Relaxed structures: Fm-3m LiF(100) on I-42d AgAlS2(101)

4 cells of LiF(100) on 1 of AgAlS2(101), with [01-1] along [010]; the film is strained by +4.8% and +1.8% in the plane and −1.8% along its normal. The learned potential PET-MAD placed the film on the substrate, for up to three pairs of terminations. DFT then relaxed up to 6 Å on each side of the interface, with the rest of the substrate held and the rest of the film rigid, and the same atoms of each slab alone.

The interface (8 Ag, 8 Al, 36 F, 36 Li and 16 S atoms), relaxed in r2SCAN+rVV10:
104
Lattice="5.7075 0 0 2.8537 5.8781 0 0 0 50.4" pbc="T T F"
S 2.004 2.576 6.936
Ag 5.906 1.154 7.413
Ag 6.006 3.887 8.194
S 4.156 0.287 8.742
Al 2.778 2.108 8.954
S 4.008 3.885 9.68
Al 2.858 5.718 10.332
S 1.434 1.535 10.718
Ag 5.686 3.453 11.555
S 7.386 5.259 12.19
Ag 2.854 1.197 12.814
S 4.281 3.135 13.657
Al 2.854 4.829 14.061
S 1.175 0.767 14.685
Al 5.707 2.583 15.309
S 7.134 4.276 15.712
Ag 2.854 0.336 16.556
S 4.532 2.152 17.18
Ag 2.854 3.968 17.803
S 1.427 0.028 18.647
Al 5.707 1.722 19.051
S 6.883 3.538 19.675
Al 5.707 5.353 20.298
S 4.267 1.179 20.718
Ag 2.808 3.118 21.617
S 4.525 4.931 22.153
Ag 5.485 0.651 22.888
S 1.282 2.624 23.614
Al 5.672 4.424 24.02
S 3.991 0.272 24.917
Al 2.833 2.18 25.157
S 4.07 3.975 25.472
F 2.154 2.003 26.811
Li 1.035 0.431 27.64
Li 4.131 0.367 27.659
Li 6.746 3.538 27.741
Li 4.165 3.643 27.827
F 5.32 1.961 27.855
F 2.56 4.898 27.925
F 5.484 5.037 27.938
Li 5.409 1.974 29.741
F 1.172 0.582 29.767
F 3.967 0.577 29.812
F 3.968 3.444 29.775
F 6.878 3.408 29.75
Li 2.56 4.917 29.786
Li 5.437 5.029 29.798
Li 2.568 1.994 29.919
Li 1.123 0.542 31.743
F 5.423 2.008 31.749
Li 4.008 3.479 31.74
Li 6.831 3.468 31.738
F 2.568 4.947 31.735
F 5.422 4.939 31.737
Li 4.008 0.542 31.754
F 2.565 2.01 31.781
F 1.14 0.538 33.7
F 3.993 0.538 33.7
Li 2.567 2.008 33.7
Li 5.42 2.008 33.7
F 3.994 3.477 33.7
F 6.847 3.477 33.7
Li 2.567 4.947 33.7
Li 5.42 4.947 33.7
Li 1.14 0.538 35.648
Li 3.993 0.538 35.648
F 2.567 2.008 35.648
F 5.42 2.008 35.648
Li 3.994 3.477 35.648
Li 6.847 3.477 35.648
F 2.567 4.947 35.648
F 5.42 4.947 35.648
F 1.14 0.538 37.596
F 3.993 0.538 37.596
Li 2.567 2.008 37.596
Li 5.42 2.008 37.596
F 3.994 3.477 37.596
F 6.847 3.477 37.596
Li 2.567 4.947 37.596
Li 5.42 4.947 37.596
Li 1.14 0.538 39.543
Li 3.993 0.538 39.543
F 2.567 2.008 39.543
F 5.42 2.008 39.543
Li 3.994 3.477 39.543
Li 6.847 3.477 39.543
F 2.567 4.947 39.543
F 5.42 4.947 39.543
F 1.14 0.536 41.494
F 3.994 0.536 41.494
Li 2.578 2.014 41.504
Li 5.431 2.014 41.504
F 3.994 3.475 41.494
F 6.848 3.475 41.494
Li 2.578 4.953 41.504
Li 5.431 4.953 41.504
Li 1.142 0.538 43.407
Li 3.996 0.538 43.407
Li 3.996 3.477 43.407
Li 6.849 3.477 43.407
F 2.571 2.006 43.486
F 5.424 2.006 43.486
F 2.571 4.945 43.486
F 5.424 4.945 43.486

The strained slab of Fm-3m LiF(100) alone (36 F and 36 Li atoms), relaxed in r2SCAN+rVV10:
72
Lattice="5.7075 0 0 2.8537 5.8781 0 0 0 28.8" pbc="T T F"
Li 1.137 0.541 6.637
Li 3.993 0.539 6.638
F 2.568 2.011 6.578
F 5.423 2.011 6.578
Li 3.993 3.479 6.637
Li 6.844 3.479 6.637
F 5.42 4.949 6.578
F 2.566 4.951 6.578
Li 2.564 2.01 8.54
Li 5.418 2.011 8.544
Li 2.564 4.949 8.541
Li 5.417 4.949 8.541
F 1.141 0.542 8.554
F 3.994 0.542 8.554
F 3.994 3.481 8.554
F 6.848 3.48 8.554
Li 1.136 0.542 10.504
Li 3.989 0.541 10.504
F 2.567 2.012 10.503
F 5.421 2.012 10.503
Li 3.989 3.481 10.505
Li 6.844 3.48 10.504
F 2.567 4.951 10.503
F 5.421 4.951 10.503
F 1.138 0.543 12.456
F 3.992 0.543 12.456
Li 2.565 2.012 12.456
Li 5.419 2.012 12.456
F 3.992 3.482 12.456
F 6.846 3.482 12.456
Li 2.565 4.951 12.456
Li 5.419 4.951 12.456
Li 1.138 0.543 14.403
Li 3.992 0.543 14.403
F 2.565 2.012 14.403
F 5.419 2.012 14.403
Li 3.992 3.482 14.403
Li 6.846 3.482 14.403
F 2.565 4.951 14.403
F 5.419 4.951 14.403
F 1.138 0.543 16.351
F 3.992 0.543 16.351
Li 2.565 2.012 16.351
Li 5.419 2.012 16.351
F 3.992 3.482 16.351
F 6.846 3.482 16.351
Li 2.565 4.951 16.351
Li 5.419 4.951 16.351
Li 1.138 0.543 18.299
Li 3.992 0.543 18.299
F 2.565 2.012 18.299
F 5.419 2.012 18.299
Li 3.992 3.482 18.299
Li 6.846 3.482 18.299
F 2.565 4.951 18.299
F 5.419 4.951 18.299
F 1.139 0.541 20.249
F 3.993 0.541 20.249
F 3.993 3.48 20.249
F 6.846 3.48 20.249
Li 2.576 2.019 20.26
Li 5.43 2.019 20.26
Li 2.576 4.958 20.26
Li 5.43 4.958 20.26
Li 1.14 0.543 22.163
Li 3.994 0.543 22.163
F 2.569 2.011 22.241
F 5.423 2.011 22.241
Li 3.994 3.482 22.163
Li 6.848 3.482 22.163
F 2.569 4.95 22.241
F 5.423 4.95 22.241

The interface (8 Ag, 8 Al, 36 F, 36 Li and 16 S atoms), relaxed in r2SCAN+rVV10:
104
Lattice="5.7075 0 0 2.8537 5.8781 0 0 0 50.4" pbc="T T F"
S 4.214 0.353 6.792
S 4.085 3.973 7.593
Al 3.216 1.971 7.808
Al 2.831 5.673 8.343
S 1.316 1.601 8.864
Ag 5.572 3.585 9.603
S 7.398 5.254 10.271
Ag 2.859 1.194 10.852
S 4.281 3.135 11.741
Al 2.854 4.829 12.145
S 1.175 0.767 12.768
Al 5.707 2.583 13.392
S 7.134 4.276 13.796
Ag 2.854 0.336 14.64
S 4.532 2.152 15.263
Ag 2.854 3.968 15.887
S 1.427 0.028 16.731
Al 5.707 1.722 17.134
S 6.883 3.538 17.758
Al 5.707 5.353 18.382
S 4.281 1.169 18.786
Ag 2.854 3.107 19.629
S 4.532 4.923 20.253
Ag 5.725 0.87 20.873
S 1.431 2.817 21.726
Al 5.698 4.49 22.13
S 4.001 0.458 22.712
Al 2.804 2.251 23.439
S 4.194 4.034 23.767
Ag 5.91 0.429 24.247
Ag 5.826 3.155 25.281
S 1.994 1.675 25.398
F 5.847 3.438 27.87
F 3.049 0.446 28.045
F 5.863 0.475 27.972
Li 1.638 1.928 27.97
Li 4.404 1.919 28.027
F 3.035 3.446 28
Li 4.431 4.918 28.022
Li 7.324 4.907 28.034
Li 3.02 0.47 29.947
Li 5.879 0.493 29.926
F 1.585 1.961 29.925
F 4.459 1.961 29.944
Li 3.02 3.425 29.929
Li 5.873 3.419 29.921
F 4.452 4.888 29.951
F 7.3 4.874 29.953
F 3.021 0.487 31.89
F 5.876 0.484 31.888
Li 1.592 1.957 31.884
Li 4.449 1.956 31.888
F 3.021 3.419 31.892
F 5.875 3.421 31.892
Li 4.446 4.889 31.889
Li 7.303 4.888 31.889
Li 3.021 0.484 33.839
Li 5.875 0.484 33.839
F 1.594 1.953 33.839
F 4.448 1.953 33.839
Li 3.021 3.423 33.839
Li 5.875 3.423 33.839
F 4.448 4.892 33.839
F 7.301 4.892 33.839
F 3.021 0.484 35.786
F 5.875 0.484 35.786
Li 1.594 1.953 35.786
Li 4.448 1.953 35.786
F 3.021 3.423 35.786
F 5.875 3.423 35.786
Li 4.448 4.892 35.786
Li 7.301 4.892 35.786
Li 3.021 0.484 37.734
Li 5.875 0.484 37.734
F 1.594 1.953 37.734
F 4.448 1.953 37.734
Li 3.021 3.423 37.734
Li 5.875 3.423 37.734
F 4.448 4.892 37.734
F 7.301 4.892 37.734
F 3.021 0.484 39.681
F 5.875 0.484 39.681
Li 1.594 1.953 39.681
Li 4.448 1.953 39.681
F 3.021 3.423 39.681
F 5.875 3.423 39.681
Li 4.448 4.892 39.681
Li 7.301 4.892 39.681
Li 3.032 0.49 41.643
Li 5.886 0.49 41.643
F 1.594 1.951 41.632
F 4.448 1.951 41.632
Li 3.032 3.429 41.643
Li 5.886 3.429 41.643
F 4.448 4.89 41.632
F 7.302 4.89 41.632
Li 1.596 1.953 43.546
Li 4.45 1.953 43.546
Li 4.45 4.892 43.546
Li 7.303 4.892 43.546
F 3.025 0.482 43.624
F 5.878 0.482 43.624
F 3.025 3.421 43.624
F 5.878 3.421 43.624
